Relaxed structures from a DFT study of O at the (11-22)[1-100] symmetric tilt grain boundary in hcp Ru

They can include metastable forms and reference structures, such as a clean host or a free molecule. Learned potentials proposed many of the starting structures, and made any amorphous part.

A slab (ORu176), relaxed in r2SCAN with the first 24 atoms held:
177
Lattice="9.3673 5.0477 0 0 10.0955 0 0 0 36.82" pbc="T T F"
Ru 3.11 3.058 16.586
Ru 3.917 5.582 16.586
Ru 8.601 5.582 16.586
Ru 3.11 8.106 16.586
Ru 7.793 8.106 16.586
Ru 3.917 10.629 16.586
Ru 8.601 10.63 16.586
Ru 7.793 13.153 16.586
Ru 0.765 2.327 17.836
Ru 1.579 4.851 17.836
Ru 6.262 4.851 17.836
Ru 0.765 7.375 17.836
Ru 5.448 7.375 17.836
Ru 1.579 9.899 17.836
Ru 6.262 9.899 17.836
Ru 5.448 12.423 17.836
Ru 3.112 3.066 19.086
Ru 3.915 5.59 19.086
Ru 8.599 5.59 19.086
Ru 3.112 8.114 19.086
Ru 7.795 8.114 19.086
Ru 3.915 10.637 19.086
Ru 8.599 10.637 19.086
Ru 7.795 13.161 19.086
Ru 1.539 1.993 6.497
Ru 0.804 4.513 6.497
Ru 5.488 4.513 6.497
Ru 1.539 7.041 6.497
Ru 6.223 7.041 6.497
Ru 0.804 9.561 6.497
Ru 5.488 9.56 6.497
Ru 6.223 12.089 6.497
Ru 3.142 3.807 7.472
Ru 3.887 6.331 7.471
Ru 8.57 6.331 7.471
Ru 3.142 8.855 7.472
Ru 7.825 8.855 7.472
Ru 3.887 11.379 7.471
Ru 8.571 11.379 7.471
Ru 7.825 13.903 7.472
Ru 0.764 3.061 8.644
Ru 5.447 3.061 8.644
Ru 1.58 5.585 8.643
Ru 6.264 5.585 8.643
Ru 0.764 8.108 8.644
Ru 5.447 8.108 8.644
Ru 1.58 10.633 8.643
Ru 6.264 10.633 8.643
Ru 3.132 2.359 9.762
Ru 3.895 4.883 9.761
Ru 8.579 4.882 9.761
Ru 3.132 7.407 9.762
Ru 7.815 7.407 9.762
Ru 3.895 9.93 9.761
Ru 8.579 9.93 9.761
Ru 7.815 12.454 9.762
Ru 0.779 1.607 10.931
Ru 1.565 4.131 10.931
Ru 6.249 4.131 10.931
Ru 0.779 6.655 10.931
Ru 5.463 6.655 10.931
Ru 1.565 9.179 10.931
Ru 6.249 9.179 10.931
Ru 5.463 11.703 10.931
Ru 3.906 3.428 12.053
Ru 3.122 5.951 12.051
Ru 7.806 5.952 12.052
Ru 3.905 8.475 12.053
Ru 8.589 8.475 12.053
Ru 3.122 10.999 12.052
Ru 7.806 10.999 12.051
Ru 8.589 13.523 12.053
Ru 1.561 2.684 13.21
Ru 0.783 5.208 13.21
Ru 5.466 5.208 13.21
Ru 1.561 7.731 13.21
Ru 6.245 7.732 13.21
Ru 0.783 10.256 13.21
Ru 5.466 10.256 13.21
Ru 6.245 12.779 13.21
Ru 3.119 4.49 14.331
Ru 7.803 4.49 14.332
Ru 3.91 7.013 14.333
Ru 8.593 7.013 14.333
Ru 3.119 9.537 14.331
Ru 7.803 9.538 14.332
Ru 3.91 12.06 14.333
Ru 8.593 12.06 14.333
Ru 1.58 1.245 15.513
Ru 0.765 3.768 15.511
Ru 5.448 3.768 15.511
Ru 1.58 6.293 15.513
Ru 6.263 6.293 15.513
Ru 0.765 8.816 15.511
Ru 5.448 8.816 15.511
Ru 6.263 11.34 15.513
Ru 1.58 1.255 20.162
Ru 0.763 3.777 20.165
Ru 5.446 3.776 20.163
Ru 1.581 6.301 20.163
Ru 6.264 6.302 20.162
Ru 0.762 8.824 20.163
Ru 5.446 8.825 20.163
Ru 6.264 11.349 20.162
Ru 3.12 4.499 21.343
Ru 7.804 4.499 21.344
Ru 3.909 7.02 21.341
Ru 8.591 7.021 21.344
Ru 3.12 9.545 21.344
Ru 7.805 9.546 21.345
Ru 3.908 12.068 21.343
Ru 8.592 12.068 21.342
Ru 1.562 2.693 22.464
Ru 0.781 5.216 22.462
Ru 5.467 5.216 22.462
Ru 1.562 7.741 22.459
Ru 6.248 7.741 22.46
Ru 0.781 10.265 22.461
Ru 5.466 10.267 22.461
Ru 6.248 12.788 22.461
Ru 3.906 3.426 23.617
Ru 3.123 5.951 23.618
Ru 7.806 5.952 23.622
Ru 3.907 8.478 23.618
Ru 8.59 8.476 23.62
Ru 3.122 11.002 23.617
Ru 7.806 10.999 23.621
Ru 8.59 13.52 23.62
Ru 1.56 9.199 24.747
Ru 0.782 1.627 24.759
Ru 1.559 4.158 24.751
Ru 6.244 4.153 24.754
Ru 0.785 6.678 24.761
Ru 5.467 6.681 24.751
Ru 6.244 9.204 24.753
Ru 5.468 11.724 24.758
Ru 3.123 2.346 25.896
Ru 3.908 4.87 25.881
Ru 8.59 4.866 25.891
Ru 3.113 7.406 25.873
Ru 7.804 7.393 25.893
Ru 3.907 9.919 25.887
Ru 8.592 9.916 25.895
Ru 7.808 12.438 25.897
Ru 0.781 3.093 27.049
Ru 6.238 5.616 27.046
Ru 0.788 8.138 27.046
Ru 5.475 8.14 27.046
Ru 5.472 3.091 27.056
Ru 1.544 5.605 27.076
Ru 1.548 10.67 27.058
Ru 6.239 10.668 27.063
Ru 3.107 3.808 28.128
Ru 3.933 6.335 28.13
Ru 8.597 6.306 28.178
Ru 3.112 8.846 28.168
Ru 7.807 8.849 28.184
Ru 8.622 11.345 28.19
Ru 3.921 11.373 28.195
Ru 7.784 13.886 28.169
Ru 1.542 1.955 29.295
Ru 5.473 4.54 29.347
Ru 1.548 7.085 29.331
Ru 6.234 7.072 29.336
Ru 0.788 9.569 29.341
Ru 0.813 4.475 29.424
Ru 5.484 9.594 29.353
Ru 6.219 12.12 29.358
Ru 3.783 2.777 30.318
Ru 7.807 5.226 30.321
Ru 3.209 5.325 30.342
Ru 8.507 7.742 30.338
Ru 3.914 7.771 30.314
Ru 3.133 10.268 30.327
Ru 7.794 10.301 30.334
Ru 8.561 12.818 30.322
O 2.107 3.877 31.026

A slab (ORu176, net moment 0.5 μB), relaxed in r2SCAN with the first 24 atoms held:
177
Lattice="9.3673 5.0477 0 0 10.0955 0 0 0 36.82" pbc="T T F"
Ru 3.11 3.058 16.586
Ru 3.917 5.582 16.586
Ru 8.601 5.582 16.586
Ru 3.11 8.106 16.586
Ru 7.793 8.106 16.586
Ru 3.917 10.629 16.586
Ru 8.601 10.63 16.586
Ru 7.793 13.153 16.586
Ru 0.765 2.327 17.836
Ru 1.579 4.851 17.836
Ru 6.262 4.851 17.836
Ru 0.765 7.375 17.836
Ru 5.448 7.375 17.836
Ru 1.579 9.899 17.836
Ru 6.262 9.899 17.836
Ru 5.448 12.423 17.836
Ru 3.112 3.066 19.086
Ru 3.915 5.59 19.086
Ru 8.599 5.59 19.086
Ru 3.112 8.114 19.086
Ru 7.795 8.114 19.086
Ru 3.915 10.637 19.086
Ru 8.599 10.637 19.086
Ru 7.795 13.161 19.086
O 2.427 5.184 5.752
Ru 1.553 1.903 6.48
Ru 5.554 4.531 6.488
Ru 1.608 6.973 6.451
Ru 6.242 7.065 6.495
Ru 0.795 9.501 6.501
Ru 5.475 9.566 6.497
Ru 6.226 12.079 6.493
Ru 0.757 4.513 6.551
Ru 3.146 3.873 7.376
Ru 8.57 6.325 7.47
Ru 3.95 6.38 7.487
Ru 7.802 8.846 7.472
Ru 3.132 8.86 7.468
Ru 3.872 11.397 7.461
Ru 8.56 11.372 7.464
Ru 7.821 13.904 7.488
Ru 0.774 3.048 8.629
Ru 5.438 3.068 8.63
Ru 1.567 10.629 8.644
Ru 6.264 10.636 8.645
Ru 1.578 5.602 8.678
Ru 6.273 5.591 8.653
Ru 0.762 8.101 8.657
Ru 5.443 8.116 8.664
Ru 3.127 2.368 9.748
Ru 3.892 4.884 9.746
Ru 8.59 4.876 9.766
Ru 3.135 7.416 9.766
Ru 7.819 7.407 9.76
Ru 3.893 9.945 9.764
Ru 8.584 9.93 9.762
Ru 7.815 12.451 9.76
Ru 0.782 1.61 10.936
Ru 1.565 4.126 10.927
Ru 6.249 4.13 10.925
Ru 0.78 6.652 10.937
Ru 5.461 6.653 10.935
Ru 1.567 9.178 10.937
Ru 6.249 9.181 10.935
Ru 5.464 11.707 10.926
Ru 3.909 3.429 12.046
Ru 3.121 11 12.05
Ru 3.124 5.951 12.052
Ru 7.806 5.951 12.052
Ru 3.905 8.48 12.053
Ru 8.59 8.474 12.052
Ru 7.805 10.998 12.052
Ru 8.589 13.522 12.054
Ru 1.561 2.685 13.212
Ru 0.783 5.208 13.211
Ru 5.467 5.208 13.209
Ru 1.561 7.73 13.213
Ru 6.246 7.732 13.211
Ru 0.782 10.256 13.21
Ru 5.467 10.257 13.212
Ru 6.245 12.78 13.209
Ru 3.121 4.491 14.328
Ru 7.803 4.489 14.331
Ru 3.91 7.013 14.333
Ru 8.594 7.013 14.334
Ru 3.12 9.54 14.331
Ru 7.802 9.538 14.332
Ru 3.91 12.06 14.331
Ru 8.594 12.059 14.334
Ru 1.58 1.246 15.512
Ru 0.765 3.768 15.511
Ru 5.448 3.767 15.512
Ru 1.58 6.294 15.513
Ru 6.264 6.292 15.513
Ru 0.765 8.817 15.512
Ru 5.449 8.816 15.511
Ru 6.263 11.341 15.513
Ru 1.581 1.254 20.163
Ru 0.763 3.777 20.164
Ru 5.446 3.777 20.164
Ru 1.581 6.302 20.162
Ru 6.264 6.302 20.162
Ru 0.763 8.825 20.163
Ru 5.446 8.825 20.164
Ru 6.264 11.349 20.163
Ru 3.121 4.497 21.344
Ru 7.805 4.498 21.344
Ru 3.908 7.021 21.343
Ru 8.592 7.021 21.343
Ru 3.121 9.545 21.344
Ru 7.805 9.545 21.344
Ru 3.908 12.069 21.343
Ru 8.592 12.069 21.343
Ru 1.563 2.693 22.461
Ru 0.782 5.217 22.462
Ru 5.466 5.217 22.462
Ru 1.563 7.74 22.461
Ru 6.247 7.74 22.461
Ru 0.783 10.265 22.462
Ru 5.466 10.265 22.462
Ru 6.247 12.788 22.461
Ru 3.906 3.427 23.619
Ru 3.122 5.951 23.62
Ru 7.806 5.951 23.62
Ru 3.906 8.475 23.619
Ru 8.59 8.475 23.619
Ru 3.122 10.999 23.62
Ru 7.806 10.999 23.62
Ru 8.59 13.523 23.619
Ru 0.784 1.631 24.755
Ru 1.56 4.155 24.754
Ru 6.243 4.155 24.753
Ru 0.784 6.679 24.755
Ru 5.467 6.679 24.755
Ru 1.56 9.203 24.753
Ru 6.243 9.203 24.753
Ru 5.467 11.727 24.755
Ru 3.12 2.345 25.89
Ru 3.908 4.868 25.89
Ru 8.592 4.868 25.89
Ru 3.12 7.393 25.89
Ru 7.804 7.392 25.89
Ru 3.908 9.916 25.89
Ru 8.592 9.916 25.89
Ru 7.804 12.44 25.89
Ru 0.791 3.091 27.051
Ru 5.474 3.091 27.051
Ru 1.554 5.615 27.053
Ru 6.238 5.615 27.053
Ru 0.791 8.139 27.051
Ru 5.474 8.139 27.051
Ru 1.554 10.663 27.053
Ru 6.238 10.663 27.053
Ru 3.105 3.794 28.172
Ru 3.923 6.319 28.173
Ru 8.607 6.319 28.173
Ru 3.105 8.842 28.172
Ru 7.789 8.842 28.172
Ru 3.923 11.367 28.173
Ru 8.607 11.367 28.173
Ru 7.789 13.89 28.172
Ru 1.546 2.014 29.344
Ru 0.8 4.538 29.343
Ru 5.484 4.538 29.343
Ru 1.546 7.061 29.344
Ru 6.229 7.061 29.344
Ru 0.8 9.586 29.343
Ru 5.484 9.586 29.343
Ru 6.229 12.109 29.344
Ru 3.881 2.729 30.32
Ru 3.148 5.249 30.32
Ru 7.832 5.249 30.32
Ru 3.881 7.777 30.32
Ru 8.564 7.777 30.32
Ru 3.148 10.297 30.32
Ru 7.832 10.297 30.32
Ru 8.564 12.825 30.32

A slab (ORu175, net moment 0.7 μB), relaxed in r2SCAN with the first 24 atoms held:
176
Lattice="9.3673 5.0477 0 0 10.0955 0 0 0 36.82" pbc="T T F"
Ru 3.11 3.058 16.586
Ru 3.917 5.582 16.586
Ru 8.601 5.582 16.586
Ru 3.11 8.106 16.586
Ru 7.793 8.106 16.586
Ru 3.917 10.629 16.586
Ru 8.601 10.63 16.586
Ru 7.793 13.153 16.586
Ru 0.765 2.327 17.836
Ru 1.579 4.851 17.836
Ru 6.262 4.851 17.836
Ru 0.765 7.375 17.836
Ru 5.448 7.375 17.836
Ru 1.579 9.899 17.836
Ru 6.262 9.899 17.836
Ru 5.448 12.423 17.836
Ru 3.112 3.066 19.086
Ru 3.915 5.59 19.086
Ru 8.599 5.59 19.086
Ru 3.112 8.114 19.086
Ru 7.795 8.114 19.086
Ru 3.915 10.637 19.086
Ru 8.599 10.637 19.086
Ru 7.795 13.161 19.086
Ru 1.539 1.993 6.497
Ru 0.804 4.513 6.497
Ru 5.488 4.513 6.497
Ru 1.539 7.041 6.497
Ru 6.223 7.041 6.497
Ru 0.804 9.561 6.497
Ru 5.488 9.56 6.497
Ru 6.223 12.089 6.497
Ru 3.142 3.807 7.472
Ru 3.887 6.331 7.471
Ru 8.57 6.331 7.471
Ru 3.142 8.855 7.472
Ru 7.825 8.855 7.472
Ru 3.887 11.379 7.471
Ru 8.57 11.379 7.471
Ru 7.825 13.903 7.472
Ru 0.764 3.061 8.644
Ru 5.447 3.061 8.644
Ru 1.58 5.585 8.643
Ru 6.264 5.585 8.643
Ru 0.764 8.108 8.644
Ru 5.447 8.108 8.644
Ru 1.58 10.633 8.643
Ru 6.264 10.633 8.643
Ru 3.132 2.359 9.762
Ru 3.895 4.883 9.761
Ru 8.579 4.883 9.761
Ru 3.132 7.407 9.762
Ru 7.815 7.407 9.762
Ru 3.895 9.93 9.761
Ru 8.579 9.93 9.761
Ru 7.815 12.454 9.762
Ru 0.779 1.607 10.931
Ru 1.565 4.131 10.931
Ru 6.249 4.131 10.931
Ru 0.779 6.655 10.931
Ru 5.463 6.655 10.931
Ru 1.565 9.179 10.931
Ru 6.249 9.179 10.931
Ru 5.463 11.703 10.931
Ru 3.905 3.428 12.053
Ru 3.122 5.952 12.051
Ru 7.806 5.951 12.052
Ru 3.905 8.475 12.053
Ru 8.589 8.475 12.052
Ru 3.122 10.999 12.051
Ru 7.806 10.999 12.051
Ru 8.589 13.523 12.052
Ru 1.561 2.684 13.21
Ru 0.783 5.208 13.21
Ru 5.466 5.208 13.21
Ru 1.561 7.732 13.21
Ru 6.245 7.732 13.21
Ru 0.783 10.256 13.21
Ru 5.466 10.256 13.21
Ru 6.245 12.779 13.21
Ru 3.119 4.49 14.332
Ru 7.803 4.49 14.331
Ru 3.91 7.013 14.333
Ru 8.593 7.013 14.333
Ru 3.119 9.538 14.332
Ru 7.803 9.538 14.331
Ru 3.91 12.06 14.333
Ru 8.593 12.06 14.333
Ru 1.579 1.245 15.513
Ru 0.765 3.768 15.511
Ru 5.448 3.768 15.511
Ru 1.58 6.293 15.513
Ru 6.263 6.293 15.513
Ru 0.765 8.815 15.511
Ru 5.449 8.816 15.511
Ru 6.263 11.341 15.513
Ru 1.58 1.254 20.161
Ru 0.763 3.776 20.164
Ru 5.446 3.776 20.164
Ru 1.581 6.302 20.161
Ru 6.264 6.301 20.162
Ru 0.763 8.824 20.165
Ru 5.447 8.825 20.162
Ru 6.265 11.349 20.163
Ru 3.121 4.498 21.343
Ru 7.805 4.499 21.343
Ru 3.909 7.02 21.341
Ru 8.592 7.02 21.343
Ru 3.122 9.546 21.346
Ru 7.803 9.544 21.344
Ru 3.908 12.068 21.342
Ru 8.591 12.068 21.341
Ru 1.564 2.694 22.461
Ru 0.782 5.216 22.459
Ru 5.466 5.218 22.461
Ru 1.562 7.743 22.463
Ru 6.245 7.74 22.464
Ru 0.782 10.268 22.462
Ru 5.467 10.264 22.464
Ru 6.247 12.788 22.459
Ru 3.906 3.423 23.621
Ru 3.123 5.954 23.617
Ru 7.805 5.952 23.62
Ru 3.908 8.482 23.619
Ru 8.588 8.475 23.622
Ru 3.123 11.002 23.623
Ru 7.805 11 23.618
Ru 8.594 13.525 23.617
Ru 1.561 4.156 24.749
Ru 1.564 9.203 24.75
Ru 6.247 9.196 24.748
Ru 5.468 11.728 24.744
Ru 0.784 1.63 24.758
Ru 6.243 4.154 24.756
Ru 0.782 6.679 24.751
Ru 5.466 6.667 24.762
Ru 3.119 2.35 25.899
Ru 3.903 4.87 25.892
Ru 8.595 4.867 25.889
Ru 3.119 7.391 25.883
Ru 7.814 7.389 25.903
Ru 3.904 9.924 25.905
Ru 8.595 9.918 25.886
Ru 7.802 12.44 25.88
Ru 0.783 3.09 27.049
Ru 5.457 3.087 27.044
Ru 1.559 5.601 27.047
Ru 0.791 8.127 27.05
Ru 5.472 8.134 27.044
Ru 6.237 10.663 27.046
Ru 6.237 5.61 27.059
Ru 1.566 10.676 27.072
Ru 3.115 3.79 28.203
Ru 3.917 6.298 28.162
Ru 8.649 6.318 28.204
Ru 3.102 8.831 28.153
Ru 7.791 8.839 28.163
Ru 3.944 11.363 28.159
Ru 8.571 11.382 28.178
Ru 7.801 13.916 28.167
Ru 0.779 4.548 29.315
Ru 5.467 4.535 29.288
Ru 1.549 7.022 29.338
Ru 6.219 7.065 29.336
Ru 0.796 9.516 29.32
Ru 5.491 9.6 29.348
Ru 6.264 12.101 29.273
Ru 1.506 2.011 29.416
Ru 7.813 5.243 30.328
Ru 3.121 5.257 30.307
Ru 3.907 7.779 30.293
Ru 8.512 7.803 30.327
Ru 3.176 10.267 30.325
Ru 7.82 10.306 30.327
Ru 8.557 12.831 30.322
O 2.391 1.625 31.122

A slab (ORu175, net moment 0.9 μB), relaxed in r2SCAN with the first 24 atoms held:
176
Lattice="9.3673 5.0477 0 0 10.0955 0 0 0 36.82" pbc="T T F"
Ru 3.11 3.058 16.586
Ru 3.917 5.582 16.586
Ru 8.601 5.582 16.586
Ru 3.11 8.106 16.586
Ru 7.793 8.106 16.586
Ru 3.917 10.629 16.586
Ru 8.601 10.63 16.586
Ru 7.793 13.153 16.586
Ru 0.765 2.327 17.836
Ru 1.579 4.851 17.836
Ru 6.262 4.851 17.836
Ru 0.765 7.375 17.836
Ru 5.448 7.375 17.836
Ru 1.579 9.899 17.836
Ru 6.262 9.899 17.836
Ru 5.448 12.423 17.836
Ru 3.112 3.066 19.086
Ru 3.915 5.59 19.086
Ru 8.599 5.59 19.086
Ru 3.112 8.114 19.086
Ru 7.795 8.114 19.086
Ru 3.915 10.637 19.086
Ru 8.599 10.637 19.086
Ru 7.795 13.161 19.086
Ru 1.54 1.993 6.497
Ru 0.804 4.513 6.497
Ru 5.488 4.513 6.497
Ru 1.539 7.041 6.497
Ru 6.223 7.041 6.497
Ru 0.804 9.561 6.497
Ru 5.488 9.56 6.497
Ru 6.223 12.089 6.497
Ru 3.142 3.807 7.472
Ru 3.887 6.331 7.471
Ru 8.571 6.331 7.471
Ru 3.142 8.855 7.472
Ru 7.825 8.855 7.472
Ru 3.887 11.379 7.471
Ru 8.571 11.379 7.471
Ru 7.825 13.903 7.472
Ru 0.764 3.061 8.644
Ru 5.447 3.061 8.644
Ru 1.58 5.585 8.643
Ru 6.264 5.585 8.643
Ru 0.764 8.108 8.644
Ru 5.447 8.108 8.644
Ru 1.58 10.633 8.643
Ru 6.264 10.633 8.643
Ru 3.132 2.359 9.762
Ru 3.895 4.883 9.761
Ru 8.579 4.883 9.761
Ru 3.132 7.407 9.762
Ru 7.816 7.407 9.762
Ru 3.895 9.93 9.761
Ru 8.579 9.93 9.761
Ru 7.815 12.454 9.762
Ru 0.779 1.607 10.931
Ru 1.565 4.131 10.931
Ru 6.249 4.131 10.931
Ru 0.779 6.655 10.931
Ru 5.463 6.655 10.931
Ru 1.565 9.179 10.931
Ru 6.249 9.179 10.931
Ru 5.463 11.703 10.931
Ru 3.905 3.428 12.053
Ru 3.122 5.952 12.051
Ru 7.806 5.951 12.052
Ru 3.906 8.475 12.053
Ru 8.589 8.475 12.052
Ru 3.122 10.999 12.052
Ru 7.806 10.999 12.052
Ru 8.589 13.523 12.052
Ru 1.561 2.684 13.21
Ru 0.783 5.208 13.21
Ru 5.467 5.208 13.21
Ru 1.561 7.732 13.21
Ru 6.245 7.732 13.21
Ru 0.783 10.256 13.21
Ru 5.467 10.256 13.21
Ru 6.245 12.779 13.21
Ru 3.119 4.49 14.332
Ru 7.803 4.49 14.332
Ru 3.91 7.013 14.333
Ru 8.593 7.013 14.333
Ru 3.119 9.537 14.332
Ru 7.803 9.537 14.331
Ru 3.91 12.06 14.333
Ru 8.593 12.06 14.333
Ru 1.58 1.245 15.513
Ru 0.765 3.768 15.511
Ru 5.448 3.768 15.511
Ru 1.58 6.293 15.513
Ru 6.263 6.293 15.513
Ru 0.765 8.816 15.511
Ru 5.448 8.816 15.511
Ru 6.263 11.34 15.513
Ru 1.581 1.254 20.161
Ru 0.763 3.776 20.163
Ru 5.446 3.776 20.164
Ru 1.58 6.302 20.162
Ru 6.265 6.302 20.162
Ru 0.762 8.823 20.164
Ru 5.447 8.825 20.163
Ru 6.264 11.35 20.164
Ru 3.121 4.5 21.343
Ru 7.805 4.497 21.344
Ru 3.91 7.021 21.341
Ru 8.592 7.019 21.342
Ru 3.122 9.546 21.345
Ru 7.803 9.545 21.343
Ru 3.908 12.068 21.342
Ru 8.591 12.068 21.342
Ru 1.564 2.693 22.46
Ru 0.781 5.217 22.46
Ru 5.467 5.216 22.464
Ru 1.562 7.742 22.461
Ru 6.245 7.741 22.462
Ru 0.782 10.266 22.461
Ru 5.467 10.266 22.466
Ru 6.247 12.791 22.461
Ru 3.908 3.423 23.619
Ru 3.125 5.949 23.615
Ru 7.806 5.951 23.62
Ru 3.907 8.478 23.619
Ru 8.59 8.476 23.619
Ru 3.124 11.002 23.62
Ru 7.806 11.001 23.619
Ru 8.593 13.522 23.619
Ru 1.561 9.203 24.749
Ru 6.245 9.203 24.745
Ru 0.786 1.63 24.752
Ru 6.241 4.15 24.765
Ru 1.56 4.157 24.75
Ru 0.78 6.679 24.755
Ru 5.466 6.673 24.758
Ru 5.466 11.726 24.756
Ru 3.127 2.347 25.894
Ru 3.91 4.875 25.884
Ru 8.59 4.866 25.893
Ru 3.12 7.398 25.879
Ru 7.805 7.394 25.892
Ru 3.908 9.923 25.91
Ru 8.593 9.913 25.888
Ru 7.805 12.443 25.889
Ru 0.796 3.093 27.042
Ru 1.556 5.619 27.045
Ru 0.792 8.128 27.047
Ru 5.482 8.124 27.047
Ru 5.459 3.105 27.082
Ru 6.248 5.615 27.053
Ru 1.565 10.663 27.053
Ru 6.232 10.666 27.052
Ru 3.098 3.801 28.135
Ru 3.92 6.295 28.158
Ru 8.629 6.317 28.169
Ru 3.11 8.824 28.167
Ru 7.793 8.841 28.162
Ru 3.93 11.374 28.184
Ru 8.59 11.374 28.186
Ru 7.794 13.906 28.191
Ru 1.511 2.001 29.312
Ru 0.821 4.547 29.338
Ru 1.534 7.057 29.341
Ru 6.236 7.055 29.326
Ru 0.811 9.591 29.345
Ru 5.504 9.574 29.344
Ru 6.284 12.06 29.297
Ru 5.471 4.471 29.46
Ru 3.161 5.193 30.294
Ru 7.864 5.259 30.327
Ru 3.901 7.77 30.277
Ru 8.578 7.784 30.314
Ru 3.143 10.283 30.288
Ru 7.851 10.282 30.331
Ru 8.591 12.812 30.332
O 4.554 4.376 31.196

A slab (ORu176), relaxed in r2SCAN with the first 24 atoms held:
177
Lattice="9.3673 5.0477 0 0 10.0955 0 0 0 36.82" pbc="T T F"
Ru 3.11 3.058 16.586
Ru 3.917 5.582 16.586
Ru 8.601 5.582 16.586
Ru 3.11 8.106 16.586
Ru 7.793 8.106 16.586
Ru 3.917 10.629 16.586
Ru 8.601 10.63 16.586
Ru 7.793 13.153 16.586
Ru 0.765 2.327 17.836
Ru 1.579 4.851 17.836
Ru 6.262 4.851 17.836
Ru 0.765 7.375 17.836
Ru 5.448 7.375 17.836
Ru 1.579 9.899 17.836
Ru 6.262 9.899 17.836
Ru 5.448 12.423 17.836
Ru 3.112 3.066 19.086
Ru 3.915 5.59 19.086
Ru 8.599 5.59 19.086
Ru 3.112 8.114 19.086
Ru 7.795 8.114 19.086
Ru 3.915 10.637 19.086
Ru 8.599 10.637 19.086
Ru 7.795 13.161 19.086
O 1.314 8.341 5.075
Ru 1.526 7.005 6.374
Ru 0.759 9.581 6.411
Ru 1.539 1.994 6.51
Ru 0.825 4.53 6.509
Ru 5.479 4.519 6.503
Ru 6.227 7.042 6.491
Ru 5.497 9.572 6.499
Ru 6.228 12.096 6.496
Ru 3.142 3.814 7.475
Ru 3.849 6.329 7.463
Ru 8.565 6.321 7.475
Ru 3.153 8.87 7.5
Ru 7.831 8.855 7.47
Ru 3.886 11.382 7.484
Ru 8.576 11.379 7.473
Ru 7.818 13.916 7.485
Ru 5.451 3.062 8.647
Ru 6.26 5.59 8.644
Ru 0.78 8.099 8.637
Ru 5.438 8.104 8.636
Ru 1.572 10.628 8.643
Ru 6.273 10.635 8.639
Ru 0.757 3.05 8.655
Ru 1.585 5.564 8.68
Ru 3.13 2.366 9.77
Ru 3.901 4.885 9.765
Ru 8.585 4.877 9.762
Ru 3.124 7.4 9.754
Ru 7.814 7.406 9.766
Ru 3.899 9.929 9.755
Ru 8.581 9.929 9.758
Ru 7.819 12.456 9.757
Ru 0.78 1.606 10.926
Ru 1.562 4.133 10.937
Ru 6.252 4.13 10.933
Ru 0.778 6.659 10.927
Ru 5.464 6.655 10.932
Ru 1.565 9.181 10.926
Ru 6.244 9.178 10.929
Ru 5.465 11.702 10.927
Ru 3.905 8.475 12.05
Ru 3.907 3.427 12.054
Ru 3.124 5.953 12.056
Ru 7.808 5.953 12.051
Ru 8.59 8.477 12.055
Ru 3.123 10.996 12.05
Ru 7.805 10.998 12.051
Ru 8.59 13.523 12.052
Ru 1.561 2.685 13.21
Ru 0.782 5.208 13.213
Ru 5.467 5.208 13.21
Ru 1.561 7.732 13.209
Ru 6.245 7.732 13.211
Ru 0.784 10.256 13.208
Ru 5.465 10.255 13.209
Ru 6.245 12.779 13.209
Ru 3.12 4.49 14.331
Ru 7.803 4.491 14.331
Ru 3.911 7.012 14.333
Ru 8.593 7.012 14.332
Ru 3.12 9.539 14.331
Ru 7.802 9.538 14.331
Ru 3.909 12.06 14.332
Ru 8.593 12.061 14.332
Ru 1.58 1.244 15.514
Ru 0.766 3.768 15.51
Ru 5.449 3.768 15.511
Ru 1.58 6.294 15.513
Ru 6.263 6.293 15.513
Ru 0.764 8.816 15.511
Ru 5.448 8.815 15.512
Ru 6.263 11.34 15.513
Ru 1.581 1.254 20.163
Ru 0.763 3.777 20.164
Ru 5.446 3.777 20.164
Ru 1.581 6.302 20.163
Ru 6.264 6.302 20.162
Ru 0.762 8.825 20.164
Ru 5.446 8.825 20.164
Ru 6.264 11.349 20.163
Ru 3.121 4.497 21.344
Ru 7.804 4.497 21.344
Ru 3.908 7.021 21.343
Ru 8.592 7.021 21.343
Ru 3.121 9.545 21.344
Ru 7.805 9.546 21.344
Ru 3.908 12.069 21.343
Ru 8.591 12.069 21.343
Ru 1.563 2.692 22.461
Ru 0.782 5.217 22.462
Ru 5.466 5.217 22.462
Ru 1.563 7.74 22.461
Ru 6.247 7.74 22.461
Ru 0.782 10.265 22.462
Ru 5.466 10.265 22.462
Ru 6.247 12.788 22.461
Ru 3.906 3.427 23.619
Ru 3.122 5.951 23.62
Ru 7.806 5.951 23.62
Ru 3.906 8.475 23.619
Ru 8.59 8.475 23.619
Ru 3.122 10.999 23.62
Ru 7.806 10.999 23.62
Ru 8.59 13.523 23.619
Ru 0.784 1.631 24.755
Ru 1.56 4.155 24.754
Ru 6.243 4.155 24.753
Ru 0.784 6.679 24.755
Ru 5.467 6.679 24.755
Ru 1.56 9.202 24.754
Ru 6.243 9.202 24.754
Ru 5.467 11.727 24.755
Ru 3.12 2.345 25.89
Ru 3.908 4.868 25.89
Ru 8.591 4.868 25.89
Ru 3.12 7.392 25.89
Ru 7.804 7.392 25.89
Ru 3.908 9.916 25.89
Ru 8.592 9.916 25.89
Ru 7.804 12.44 25.89
Ru 0.791 3.091 27.051
Ru 5.474 3.091 27.051
Ru 1.554 5.615 27.053
Ru 6.238 5.615 27.053
Ru 0.791 8.139 27.051
Ru 5.474 8.139 27.051
Ru 1.554 10.663 27.053
Ru 6.238 10.663 27.053
Ru 3.105 3.794 28.172
Ru 3.923 6.319 28.173
Ru 8.606 6.319 28.173
Ru 3.105 8.842 28.172
Ru 7.789 8.842 28.172
Ru 3.923 11.366 28.173
Ru 8.607 11.366 28.173
Ru 7.789 13.889 28.172
Ru 1.546 2.013 29.344
Ru 0.8 4.538 29.343
Ru 5.484 4.538 29.343
Ru 1.546 7.061 29.344
Ru 6.229 7.061 29.344
Ru 0.8 9.586 29.343
Ru 5.484 9.585 29.343
Ru 6.229 12.109 29.344
Ru 3.881 2.729 30.32
Ru 3.148 5.249 30.32
Ru 7.832 5.249 30.32
Ru 3.881 7.777 30.32
Ru 8.564 7.777 30.32
Ru 3.148 10.297 30.32
Ru 7.832 10.297 30.32
Ru 8.564 12.825 30.32
